Relaxed structures: In0.3125Ga0.6875As0.875Sb0.125/Al0.125Ga0.875As on GaAs(001)

Each layer is strained to the substrate's lattice, and an alloy is one quasirandom cell.

Bulk In0.3125Ga0.6875As0.875Sb0.125, strained in its (001) plane (14 As, 11 Ga, 5 In and 2 Sb atoms), relaxed in r2SCAN+rVV10:
32
Lattice="7.9917 0 0 0 7.9917 0 0 0 12.0577" pbc="T T T"
Ga 4.021 0.036 0.667
In 7.966 0.01 0.674
Ga 4.003 3.967 0.681
Ga 7.987 3.977 0.677
As 1.992 3.962 2.027
As 2.102 0.021 2.141
As 6.004 3.893 2.125
As 5.894 0.121 2.244
In 2.067 5.937 3.653
In 5.931 5.966 3.681
In 1.982 2.046 3.754
Ga 5.998 2.046 3.771
As 4.073 2.125 5.264
As 7.916 2.029 5.358
As 3.983 5.851 5.356
Sb 0.021 5.997 5.439
In 3.919 0.013 6.749
Ga 0.071 0.124 6.883
Ga 7.979 3.905 6.948
Ga 4.008 3.964 6.859
As 2.031 3.961 8.324
As 5.96 3.973 8.344
As 1.944 0.024 8.43
Sb 6.039 0.01 8.441
Ga 2.019 2.028 9.82
Ga 2.006 5.953 9.802
Ga 5.969 2.112 9.894
Ga 5.985 5.869 9.873
As 0.012 2.108 11.212
As 0.003 5.876 11.234
As 3.983 2.017 11.287
As 3.999 5.978 11.31

A superlattice of the two layers (4 Al, 45 As, 35 Ga, 9 In and 3 Sb atoms), relaxed in r2SCAN:
96
Lattice="7.9917 0 0 0 7.9917 0 0 0 35.0452" pbc="T T T"
Ga 4.029 0.049 0.727
Ga 4.039 3.95 0.696
Ga 7.963 3.968 0.664
In 7.972 0.016 0.756
As 1.992 3.952 1.998
As 2.115 0.026 2.192
As 6.015 3.884 2.157
As 5.893 0.129 2.299
In 2.063 5.911 3.651
In 5.929 5.961 3.703
In 1.982 2.068 3.768
Ga 5.999 2.051 3.807
As 4.068 2.133 5.283
As 7.921 2.037 5.371
As 3.973 5.844 5.361
Sb 0.026 5.997 5.443
In 3.914 0.009 6.748
Ga 0.073 0.127 6.88
Ga 4.005 3.969 6.871
Ga 7.978 3.911 6.95
As 2.024 3.966 8.32
As 5.962 3.977 8.34
As 1.939 0.027 8.426
Sb 6.041 0.008 8.437
Ga 2.008 2.034 9.807
Ga 1.996 5.955 9.789
Ga 5.973 2.116 9.882
Ga 5.987 5.866 9.868
As 0.011 2.119 11.207
As 0.003 5.863 11.229
As 3.975 2.025 11.253
As 3.989 5.973 11.28
Ga 4.014 0.037 12.666
In 7.961 0.008 12.699
Ga 3.984 3.967 12.707
Ga 0.002 3.976 12.751
As 2.106 0.02 14.136
As 2.012 3.963 14.107
As 5.875 0.116 14.233
As 5.968 3.89 14.15
In 2.11 5.977 15.692
In 5.892 5.974 15.678
In 2.007 2 15.789
Ga 5.95 2.027 15.762
As 4.08 2.014 17.338
As 7.878 1.997 17.291
Sb 0.001 6.007 17.384
As 4.005 5.979 17.437
Ga 4.014 0.021 18.771
Al 7.962 0.131 18.847
Ga 7.969 3.891 18.827
Ga 4.013 3.973 18.799
As 2.01 0.048 20.196
As 5.971 0.027 20.244
As 2.003 3.953 20.204
As 5.983 3.971 20.246
Ga 1.994 5.996 21.576
Ga 5.995 5.994 21.618
Ga 2.021 1.999 21.661
Al 5.973 1.998 21.67
As 0.003 1.997 23.04
As 0.009 5.996 23.016
As 3.985 5.994 23.016
As 3.995 2.001 23.081
Ga 0.005 4 24.439
Ga 0.005 7.988 24.438
Ga 3.992 4.011 24.454
Ga 3.992 7.98 24.453
As 6.001 7.986 25.849
As 1.995 4.002 25.856
As 5.999 4.003 25.852
As 1.993 7.986 25.853
Ga 1.996 1.997 27.254
Ga 6.001 1.997 27.257
Ga 1.994 5.994 27.26
Ga 6.003 5.995 27.263
As 0.007 1.994 28.68
As 3.995 1.991 28.658
As 0.007 5.996 28.675
As 3.996 6.001 28.653
Ga 3.995 4.001 30.044
Ga 0.008 4.002 30.082
Al 0.011 7.983 30.088
Ga 3.994 7.986 30.075
As 2.025 4.008 31.48
As 5.976 3.999 31.457
As 2.008 7.976 31.507
As 5.995 7.983 31.477
Ga 2.023 2.008 32.88
Al 5.986 2.002 32.854
Ga 2.036 5.98 32.939
Ga 5.977 5.982 32.884
As 7.986 2.062 34.22
As 4.019 1.991 34.291
As 7.974 5.921 34.271
As 4.038 6.001 34.381
